Relaxed point defects in SiO2 (P42/mnm)

Each is one defect in a periodic cell, named by the atoms that it adds and removes. Nearby atoms may have rearranged, and its site needn't be the most stable one. Unless it was free, the lattice is the bulk crystal's, which may come from another functional.

One interstitial Cu atom (CuO64Si32, charge +1), loosely relaxed in r2SCAN:
97
Lattice="0 8.3701 -5.3377 8.3701 0 -5.3377 -8.3701 0 -5.3377" pbc="T T T"
O 0.802 7.568 -14.697
Si -0.015 4.228 -13.349
O 1.277 5.486 -13.339
O -1.277 7.098 -13.342
O 2.908 7.101 -13.347
O 0.801 3.457 -12.013
O -0.821 5.028 -12.002
Si -2.077 6.286 -12.002
Si 2.099 6.299 -12
O -3.334 7.575 -12.003
O 0.823 7.574 -12.008
O 4.988 7.569 -12.006
O -1.269 2.925 -10.668
O 2.905 2.952 -10.67
Si -4.163 4.171 -10.658
Si -0.013 4.234 -10.657
Si 4.197 4.211 -10.67
O -2.906 5.477 -10.668
O 1.281 5.495 -10.667
O 5.457 5.468 -10.67
O -1.274 7.108 -10.668
O 2.909 7.11 -10.665
O 7.03 7.091 -10.659
Si 8.209 8.333 -10.651
O 1.157 1.488 -10.625
O -5.344 6.927 -10.634
O -0.836 0.813 -9.324
Si -2.083 2.117 -9.339
Si 2.081 2.166 -9.314
O -3.358 3.375 -9.328
O 0.817 3.436 -9.321
O 5.012 3.381 -9.341
O -4.99 4.971 -9.322
O -0.818 5.028 -9.328
O 3.386 5.013 -9.33
Si -6.257 6.238 -9.317
Si -2.092 6.284 -9.339
Si 2.1 6.298 -9.335
Si 6.258 6.274 -9.323
O -3.341 7.587 -9.326
O 0.813 7.577 -9.326
O 4.997 7.563 -9.337
Si -4.121 0.029 -8.019
Si 0.01 0.013 -7.998
Si 4.184 0.019 -7.999
O -2.854 1.296 -8.013
O 1.288 1.301 -8.008
O 5.473 1.303 -8.004
O -5.474 2.949 -8.009
O -1.261 2.931 -8.007
O 2.919 2.915 -7.999
O 7.102 2.929 -7.993
Si -4.169 4.197 -7.996
Si -0.004 4.207 -7.996
Si 4.209 4.176 -8.011
O -2.913 5.472 -8.005
O 1.299 5.453 -8.01
O 5.464 5.471 -7.995
O -1.319 7.105 -8.012
O 2.916 7.091 -7.974
O -0.793 0.833 -6.668
O 3.373 0.827 -6.67
O -4.801 0.947 -6.706
Si -2.056 2.125 -6.678
Si 2.095 2.102 -6.661
Si 6.272 2.115 -6.663
Si -6.328 2.281 -6.682
O -3.363 3.383 -6.666
O 0.819 3.388 -6.666
O 5.015 3.375 -6.665
O 3.393 4.949 -6.675
O -4.993 5.014 -6.666
O -0.811 5.02 -6.667
Si 2.147 6.13 -6.682
Si -2.117 6.277 -6.676
O 0.641 7.449 -6.706
Cu -6.274 0.034 -5.997
Si 0.011 0.014 -5.336
Si 4.183 0.018 -5.336
Si -4.01 0.068 -5.317
O -2.83 1.311 -5.322
O 1.286 1.291 -5.326
O 5.47 1.293 -5.331
O -1.261 2.934 -5.332
O 2.914 2.907 -5.329
Si -0.001 4.191 -5.334
O 1.29 5.449 -5.331
O -4.976 0.835 -4.025
O -0.8 0.836 -3.997
O 3.383 0.826 -3.988
Si -2.061 2.127 -3.985
Si 2.095 2.103 -3.999
O 0.809 3.391 -3.991
O -0.816 5.019 -4.004
Si -0.05 -0.001 -2.68
O 1.279 1.312 -2.636
O -0.836 0.822 -1.326

One interstitial Cu atom (CuO64Si32, charge +3), loosely relaxed in r2SCAN:
97
Lattice="0 8.3701 -5.3377 8.3701 0 -5.3377 -8.3701 0 -5.3377" pbc="T T T"
O 0.787 7.577 -14.737
O -1.263 7.099 -13.359
O 1.261 5.471 -13.332
O 0.808 3.442 -12.012
O -0.819 5.022 -12.014
Si -2.058 6.278 -12.006
Si 2.094 6.303 -12.002
O -3.324 7.585 -12.013
O 0.829 7.589 -12.027
O 4.991 7.558 -12.016
O 1.198 1.484 -10.678
O -1.275 2.918 -10.675
O 2.911 2.957 -10.676
Si -4.15 4.16 -10.675
Si -0.026 4.241 -10.675
Si 4.204 4.229 -10.675
O -2.902 5.484 -10.676
O 1.272 5.499 -10.675
O 5.449 5.468 -10.675
O -5.376 6.91 -10.676
O -1.262 7.114 -10.675
O 2.908 7.108 -10.675
O 7.013 7.06 -10.675
Si 8.073 8.315 -10.676
O -0.851 0.819 -9.336
Si -2.118 2.123 -9.344
Si 2.075 2.282 -9.296
O -3.355 3.381 -9.337
O 0.808 3.44 -9.341
O 5.016 3.392 -9.346
O -4.985 4.96 -9.338
O -0.82 5.022 -9.337
O 3.376 5.017 -9.331
Si -6.251 6.118 -9.297
Si -2.059 6.278 -9.345
Si 2.094 6.303 -9.349
Si 6.244 6.258 -9.322
O -3.324 7.585 -9.338
O 0.829 7.589 -9.324
O 4.992 7.557 -9.336
O 1.299 1.312 -8.052
O -5.473 7.089 -8.052
Si -0.004 0.034 -7.992
Si 4.199 0 -7.991
O -2.911 1.303 -7.992
O 5.46 1.304 -8.022
O -5.435 2.931 -8.019
O -1.267 2.925 -8.025
O 2.934 2.93 -7.995
O 7.103 2.925 -7.988
Si -4.149 4.196 -7.996
Si -0.024 4.206 -7.997
Si 4.221 4.195 -8.018
Si 8.344 4.208 -8.018
O -2.908 5.479 -8.024
O 1.262 5.47 -8.019
O 5.463 5.48 -7.989
O -1.265 7.099 -7.993
O 2.897 7.089 -7.96
Si 4.201 8.369 -8.023
O -0.795 0.845 -6.677
O 3.366 0.814 -6.689
Si -2.046 2.147 -6.694
Si 2.101 2.099 -6.665
Si 6.252 2.124 -6.669
Si -6.297 2.287 -6.719
O -3.355 3.393 -6.667
O 0.819 3.385 -6.683
O 5.015 3.381 -6.676
O -4.995 5.016 -6.683
O -0.82 5.011 -6.67
O 3.387 4.958 -6.675
Si 2.121 6.114 -6.717
Si -2.126 6.257 -6.692
O -4.957 0.827 -6.616
O 0.781 7.575 -6.617
Cu -6.269 0.016 -5.347
Si 0.019 0.024 -5.338
Si 4.177 0.008 -5.338
Si -3.87 0.098 -5.338
O -2.813 1.349 -5.338
O 1.287 1.294 -5.338
O 5.456 1.288 -5.338
O -1.252 2.937 -5.339
O 2.923 2.902 -5.338
Si -0.009 4.175 -5.338
O 1.279 5.442 -5.338
O -4.956 0.827 -4.061
O -0.795 0.846 -3.998
O 3.366 0.813 -3.987
Si -2.045 2.148 -3.982
Si 2.101 2.099 -4.011
O 0.82 3.386 -3.993
O -0.82 5.011 -4.007
Si -0.005 0.032 -2.684
O 1.299 1.313 -2.624
O -0.852 0.82 -1.339

One interstitial Cu atom (CuO64Si32, charge -1), loosely relaxed in r2SCAN:
97
Lattice="0 8.3701 -5.3377 8.3701 0 -5.3377 -8.3701 0 -5.3377" pbc="T T T"
O 0.723 7.382 -14.556
Si 0.013 4.227 -13.36
O -1.308 7.106 -13.334
O 0.86 3.545 -12.065
O -0.824 5.033 -12.029
Si -2.086 6.282 -12.015
Si 2.114 6.294 -12.008
O 0.811 7.532 -11.982
O -3.352 7.566 -12.014
O 5.035 7.552 -12
O -1.28 2.922 -10.7
O 2.895 3.019 -10.743
Si 0.001 4.224 -10.713
O -2.893 5.448 -10.694
O 1.298 5.493 -10.669
O -5.431 7.057 -10.67
O -1.261 7.069 -10.684
O 2.928 7.105 -10.673
O 7.094 7.097 -10.676
Si 0.004 8.366 -10.676
O 5.004 3.387 -9.35
O -0.821 5 -9.357
O 0.82 7.556 -9.353
O -0.824 0.811 -9.336
Si -2.08 2.102 -9.348
Si 2.042 2.306 -9.333
O -3.354 3.377 -9.348
O 0.787 3.467 -9.344
O -4.977 4.987 -9.347
O 3.385 5.017 -9.339
Si -6.259 6.215 -9.314
Si -2.059 6.242 -9.348
Si 2.104 6.298 -9.344
Si 6.286 6.3 -9.342
O -3.267 7.473 -9.342
O 5.004 7.574 -9.337
Si -4.186 0.028 -8.002
Si 0.004 0.012 -7.972
O -2.896 1.302 -8.007
O 5.499 1.323 -8.005
O -5.449 2.915 -8.025
O -1.258 2.916 -8.01
O 2.898 2.941 -7.974
Si -4.165 4.183 -8.007
Si -0.002 4.219 -7.997
Si 4.194 4.198 -8.011
O -2.882 5.441 -8.001
O -7.045 5.455 -7.994
O 1.289 5.481 -8.012
O 5.465 5.475 -8.015
O -1.244 7.034 -8.026
O -5.426 7.09 -8.01
O 2.914 7.105 -8.004
Si -4.08 8.347 -7.995
Si -0.006 8.369 -8.036
O 1.154 1.298 -7.769
O -4.979 0.825 -6.65
O 3.411 0.808 -6.676
Si -6.332 2.138 -6.704
Si -2.059 2.107 -6.681
Si 2.086 2.072 -6.652
Si 6.289 2.098 -6.689
O -3.347 3.383 -6.677
O 0.824 3.423 -6.663
O 5.005 3.381 -6.686
O -4.957 5.04 -6.692
O -0.807 5.011 -6.667
O 3.384 5.012 -6.674
Si -2.071 6.276 -6.676
Si 2.089 6.285 -6.68
O 0.797 7.547 -6.711
O -0.857 0.783 -6.642
O -7.609 1.537 -5.881
Si 8.284 0.105 -5.427
O -2.835 1.304 -5.362
Si -4.176 4.206 -5.355
Si 4.202 4.184 -5.351
Si -4.025 0.023 -5.324
Si 4.2 0.018 -5.335
O 1.287 1.287 -5.309
O 5.469 1.301 -5.334
O -1.255 2.929 -5.338
O 2.92 2.908 -5.343
Si 0.017 4.202 -5.339
O -2.893 5.473 -5.335
O 1.296 5.472 -5.341
Cu -6.431 0.306 -4.606
O -4.633 0.795 -3.967
O -0.818 0.806 -4.021
O 3.394 0.827 -4.008
Si -2.071 2.116 -4.002
Si 2.101 2.103 -4.016
O 0.83 3.409 -4.016
O -0.8 5.021 -4.007
O 1.29 1.288 -2.761
O -1.243 2.924 -2.674
O -1.024 0.676 -1.442

One interstitial Cu atom (CuO64Si32, charge -3), loosely relaxed in r2SCAN:
97
Lattice="0 8.3701 -5.3377 8.3701 0 -5.3377 -8.3701 0 -5.3377" pbc="T T T"
O 0.721 7.29 -14.439
Si 0.004 4.254 -13.352
O -1.34 7.126 -13.32
Si 0.041 8.335 -13.345
O 0.885 3.618 -12.078
O -0.835 5.053 -12.006
Si -2.123 6.305 -12.017
Si 2.124 6.291 -12.011
O 0.806 7.534 -11.964
O -3.372 7.608 -12.016
O 5.023 7.561 -11.974
O 0.795 1.694 -11.245
Si 0.134 0.251 -10.723
O -1.277 2.926 -10.691
Si 0.036 4.195 -10.693
O -2.925 5.49 -10.674
O 1.304 5.488 -10.662
O -5.571 6.78 -10.705
O -1.302 7.107 -10.674
O 2.929 7.085 -10.669
O -3.357 3.378 -9.352
O 0.798 3.368 -9.354
O -0.818 4.996 -9.363
O 0.81 7.55 -9.37
O -0.769 0.839 -9.328
Si 2.219 1.985 -9.289
Si -2.067 2.088 -9.344
O 5.018 3.377 -9.317
O -4.982 4.987 -9.341
O 3.386 4.997 -9.347
Si -6.341 6.21 -9.331
Si -2.087 6.273 -9.331
Si 2.111 6.28 -9.348
Si 6.281 6.305 -9.342
O -3.292 7.583 -9.267
O 4.984 7.574 -9.325
O 3.682 1.195 -8.861
O -5.508 3.015 -8.087
O -2.861 1.288 -8.019
O -1.274 2.918 -8.019
O 7.155 2.937 -7.978
Si -4.182 4.194 -8.019
Si 0.009 4.161 -8.036
Si 4.168 4.173 -7.997
O -7.02 5.423 -7.983
O 1.278 5.419 -8.044
O -2.906 5.464 -8.004
O 5.438 5.48 -8.003
O -1.261 7.047 -8.025
O -5.427 7.103 -7.995
O 2.909 7.056 -8.021
Si 0.006 8.364 -8.029
Si 4.235 0.028 -7.924
O 1.283 1.256 -7.877
O 2.808 3.03 -7.945
O -5.065 1.012 -6.99
Si -6.3 2.186 -6.758
O 0.817 7.499 -6.812
O -0.807 0.81 -6.669
Si -2.061 2.108 -6.694
Si 2.085 2.107 -6.657
Si 6.342 2.076 -6.66
O -3.36 3.368 -6.689
O 0.764 3.355 -6.675
O 5.007 3.365 -6.671
O -4.967 5.016 -6.675
O -0.842 4.978 -6.704
O 3.373 4.974 -6.686
Si 2.016 6.202 -6.699
Si -2.061 6.283 -6.652
O 3.408 0.823 -6.573
O -5.442 2.949 -5.368
O 1.165 5.376 -5.361
Si 0.009 0.003 -5.343
Si 4.203 0.015 -5.308
Si -3.98 0.118 -5.258
O -2.812 1.34 -5.327
O 1.272 1.299 -5.341
O 5.502 1.285 -5.316
O -1.277 2.935 -5.333
O 2.889 2.933 -5.34
Si -4.188 4.175 -5.34
Si -0.038 4.18 -5.349
Si 4.186 4.194 -5.347
O -2.912 5.45 -5.332
O -1.288 7.062 -5.324
Cu -6.101 0.182 -5.06
O -0.814 0.805 -4.029
O 3.382 0.832 -4.05
Si -2.041 2.128 -3.954
Si 2.072 2.117 -4.032
O 0.782 3.4 -4.025
O -0.846 5.008 -3.982
O 1.225 1.329 -2.809
Si 4.13 0.038 -2.665
O -2.74 1.281 -2.617
O -0.94 0.668 -1.382

One interstitial Cu atom (CuO64Si32, charge -2, atomic moments summing to 0.8 μB), loosely relaxed in r2SCAN:
97
Lattice="0 8.3701 -5.3377 8.3701 0 -5.3377 -8.3701 0 -5.3377" pbc="T T T"
O 0.772 7.535 -14.693
O 1.277 5.483 -13.355
O -1.275 7.109 -13.35
Si -0.004 4.219 -13.347
O 0.834 3.471 -12.044
O -0.819 5.03 -12.006
Si -2.095 6.304 -12.018
Si 2.11 6.307 -12.025
O 0.802 7.545 -12.004
O -3.345 7.603 -12.038
O 5.011 7.557 -11.986
O -1.261 2.908 -10.691
Si 0.027 4.195 -10.677
O -2.919 5.49 -10.682
O 1.295 5.485 -10.686
O 5.459 5.469 -10.677
O -5.532 6.762 -10.723
O -1.286 7.106 -10.683
O 2.915 7.09 -10.676
O 7.072 7.081 -10.675
O -3.36 3.376 -9.354
O -0.835 5.011 -9.363
Si -6.287 6.183 -9.365
Si 2.103 6.28 -9.352
O 0.809 7.547 -9.359
O -0.792 0.828 -9.349
Si -2.074 2.094 -9.35
O 0.787 3.411 -9.35
O 5.014 3.397 -9.325
O -4.99 4.969 -9.336
O 3.386 5.011 -9.348
Si -2.087 6.279 -9.339
Si 6.27 6.289 -9.333
O -3.278 7.586 -9.271
O 4.99 7.567 -9.334
Si 2.306 2.085 -9.242
O 3.727 1.279 -8.823
O -5.523 2.995 -8.058
Si 0.034 0.04 -8.009
O -2.857 1.291 -8.029
O -1.273 2.92 -8.023
O 7.136 2.943 -7.989
Si -4.194 4.176 -8.016
Si -0.003 4.174 -8.032
Si 4.182 4.189 -7.997
O 1.268 5.44 -8.032
O -2.918 5.463 -8.016
O 5.456 5.485 -7.999
O -5.464 7.114 -8.033
O -1.26 7.053 -8.018
O 2.89 7.069 -8.012
Si -0.001 8.367 -8.028
Si 4.248 0.056 -7.942
O 2.799 3.077 -7.911
O 1.267 1.269 -7.848
O -5.013 1.004 -6.973
O -0.82 0.816 -6.67
Si -6.303 2.112 -6.714
Si -2.067 2.118 -6.698
Si 6.324 2.092 -6.661
O -3.36 3.381 -6.692
O 0.757 3.367 -6.664
O 5.014 3.364 -6.673
O -4.984 5.032 -6.694
O -0.851 4.99 -6.696
O 3.39 4.977 -6.687
Si 2.04 6.19 -6.695
Si -2.093 6.266 -6.685
O 0.773 7.494 -6.716
O 3.397 0.822 -6.576
Si 2.071 2.11 -6.636
O -7.431 1.353 -5.744
O -5.442 2.972 -5.383
Si -4.193 4.193 -5.353
Si 0.008 0.008 -5.345
Si 4.19 0.015 -5.317
Si -3.966 0.098 -5.293
O -2.815 1.342 -5.338
O 1.268 1.296 -5.319
O 5.494 1.283 -5.323
O -1.283 2.938 -5.334
O 2.884 2.931 -5.328
Si -0.044 4.177 -5.345
Si 4.192 4.188 -5.35
O 1.169 5.379 -5.347
Cu -6.027 0.239 -4.963
O -0.808 0.809 -4.029
O 3.377 0.827 -4.044
Si -2.052 2.125 -3.964
Si 2.073 2.112 -4.009
O 0.778 3.391 -4.011
O -0.849 5.011 -3.992
O 1.226 1.312 -2.759
Si 4.146 0.036 -2.678
O -2.717 1.27 -2.616
O -0.933 0.702 -1.388
Si -0.068 0.022 -0.067

One interstitial Cu atom (CuO64Si32, atomic moments summing to 0.8 μB), loosely relaxed in r2SCAN:
97
Lattice="0 8.3701 -5.3377 8.3701 0 -5.3377 -8.3701 0 -5.3377" pbc="T T T"
O 0.789 7.544 -14.662
Si -4.084 8.357 -13.354
O 1.283 5.481 -13.341
O -1.257 7.054 -13.334
O 2.908 7.105 -13.348
Si -0.006 8.368 -13.318
O 0.782 3.463 -12.012
O -0.821 5.009 -11.997
Si -2.063 6.252 -12.001
Si 2.099 6.297 -12.005
O -3.276 7.49 -12.007
O 0.819 7.559 -11.999
O 4.996 7.571 -12.011
O -1.268 2.917 -10.657
Si -4.168 4.183 -10.664
Si 4.192 4.203 -10.662
O -2.891 5.454 -10.658
O 1.29 5.487 -10.671
O -5.419 7.041 -10.676
O -1.26 7.079 -10.663
O 2.917 7.104 -10.672
O 7.064 7.093 -10.666
Si -0.124 0.022 -10.604
O 2.878 2.991 -10.628
Si -0.01 4.228 -10.642
O 0.934 1.426 -10.329
O -0.943 0.737 -9.262
Si -2.083 2.106 -9.328
Si 2.051 2.137 -9.304
O -3.36 3.381 -9.332
O 5.009 3.376 -9.338
O 0.825 3.471 -9.3
O -4.982 5.011 -9.339
O -0.82 5.027 -9.322
O 3.397 5.028 -9.323
Si -6.273 6.274 -9.333
Si -2.082 6.282 -9.334
Si 2.106 6.296 -9.336
Si 6.278 6.268 -9.33
O -3.345 7.565 -9.332
O 0.813 7.552 -9.345
O 5.02 7.551 -9.346
O -5.465 2.961 -8.054
Si 4.184 0.023 -8.009
O -2.857 1.305 -8.015
O 1.279 1.293 -7.954
O 5.476 1.299 -8.003
O -1.258 2.93 -7.999
O 2.914 2.913 -7.994
O 7.105 2.921 -8
Si -4.163 4.209 -8.006
Si 0.003 4.215 -7.989
Si 4.202 4.181 -8.006
Si 8.355 4.226 -8.022
O 5.48 5.444 -8.007
O -2.903 5.474 -7.998
O 1.303 5.465 -8.007
O -1.301 7.105 -8.008
O 2.927 7.095 -7.986
O -4.646 0.832 -6.701
O -0.809 0.811 -6.657
O 3.383 0.825 -6.671
Si -2.067 2.115 -6.673
Si 2.095 2.101 -6.663
Si 6.282 2.106 -6.663
Si -6.321 2.364 -6.724
O -3.374 3.38 -6.665
O 0.823 3.399 -6.663
O 5.013 3.375 -6.664
O -4.993 5.012 -6.673
O -0.805 5.022 -6.666
O 3.391 4.979 -6.669
Si 2.122 6.2 -6.684
Si -2.099 6.291 -6.672
O 0.711 7.458 -6.715
Cu -6.336 0.315 -6.077
O 1.285 1.286 -5.354
Si -4.006 0.025 -5.343
Si 0.004 0.001 -5.333
Si 4.191 0.017 -5.339
O -2.825 1.298 -5.312
O 5.469 1.296 -5.336
O -1.26 2.932 -5.336
O 2.915 2.907 -5.336
Si 0.008 4.197 -5.337
O -2.905 5.468 -5.338
O 1.292 5.465 -5.334
O -4.972 0.827 -4.027
O -0.835 0.803 -4.017
O 3.402 0.813 -3.994
Si -2.061 2.114 -3.993
Si 2.089 2.079 -4.027
O 0.815 3.413 -4.01
O -0.814 5.015 -4.01
O 1.192 1.319 -2.815
Si -0.017 0.018 -2.693
O -0.822 0.816 -1.328

One interstitial Cu atom (CuO64Si32, charge +2, atomic moments summing to 1 μB), loosely relaxed in r2SCAN:
97
Lattice="0 8.3701 -5.3377 8.3701 0 -5.3377 -8.3701 0 -5.3377" pbc="T T T"
O 0.774 7.563 -14.721
O -1.273 7.097 -13.353
O 1.269 5.475 -13.339
O 0.812 3.456 -12.02
O -0.822 5.025 -12.012
Si -2.067 6.282 -12.008
Si 2.097 6.302 -12.007
O -3.322 7.589 -12.013
O 0.828 7.585 -12.024
O 4.989 7.563 -12.017
O 1.178 1.519 -10.676
O -1.27 2.918 -10.676
O 2.916 2.965 -10.676
Si -4.156 4.163 -10.675
Si -0.019 4.239 -10.676
Si 4.201 4.222 -10.676
O -2.905 5.484 -10.676
O 1.276 5.502 -10.675
O 5.447 5.468 -10.675
O -5.353 6.881 -10.676
O -1.265 7.111 -10.675
O 2.91 7.108 -10.676
O 7.012 7.065 -10.675
Si 8.101 8.311 -10.676
O -0.852 0.814 -9.338
Si -2.108 2.12 -9.344
Si 2.065 2.268 -9.31
O -3.352 3.377 -9.339
O 5.016 3.391 -9.344
O 0.812 3.455 -9.332
O -4.986 4.947 -9.331
O -0.822 5.025 -9.34
O 3.378 5.016 -9.332
Si -6.24 6.134 -9.31
Si -2.067 6.281 -9.344
Si 2.097 6.302 -9.344
Si 6.244 6.263 -9.322
O -3.323 7.589 -9.339
O 0.827 7.586 -9.328
O 4.989 7.562 -9.334
Si -4.172 0.011 -8.015
Si -0.002 0.022 -7.999
Si 4.198 0.011 -8
O -2.901 1.306 -7.998
O 1.293 1.311 -8.048
O 5.469 1.306 -8.016
O -5.444 2.927 -8.013
O -1.264 2.926 -8.022
O 2.926 2.927 -8.001
O 7.105 2.926 -7.992
Si -4.156 4.188 -7.998
Si -0.018 4.214 -7.999
Si 4.214 4.188 -8.016
Si 8.352 4.215 -8.016
O -2.91 5.477 -8.021
O 1.27 5.475 -8.013
O 5.46 5.477 -7.992
O -5.467 7.091 -8.047
O -1.274 7.097 -7.998
O 2.903 7.091 -7.966
O -0.794 0.84 -6.68
O 3.368 0.817 -6.686
Si -2.047 2.141 -6.692
Si 2.097 2.1 -6.669
Si 6.262 2.12 -6.669
Si -6.305 2.27 -6.704
O -3.354 3.391 -6.669
O 0.817 3.386 -6.682
O 5.017 3.377 -6.674
O 3.384 4.946 -6.683
O -4.992 5.016 -6.682
O -0.82 5.012 -6.67
Si 2.131 6.132 -6.703
Si -2.126 6.262 -6.691
O -4.945 0.842 -6.632
O 0.771 7.562 -6.631
Cu -6.269 0.017 -5.344
Si 0.017 0.021 -5.338
Si 4.178 0.011 -5.338
Si -3.903 0.094 -5.338
O -2.815 1.339 -5.338
O 1.285 1.294 -5.338
O 5.459 1.29 -5.338
O -1.251 2.936 -5.338
O 2.919 2.899 -5.338
Si -0.005 4.181 -5.338
O 1.279 5.437 -5.338
O -4.946 0.841 -4.045
O -0.794 0.84 -3.997
O 3.367 0.817 -3.99
Si -2.047 2.141 -3.984
Si 2.097 2.1 -4.007
O 0.817 3.386 -3.994
O -0.821 5.012 -4.007
Si -0.003 0.022 -2.677
O 1.292 1.312 -2.628
O -0.852 0.814 -1.338
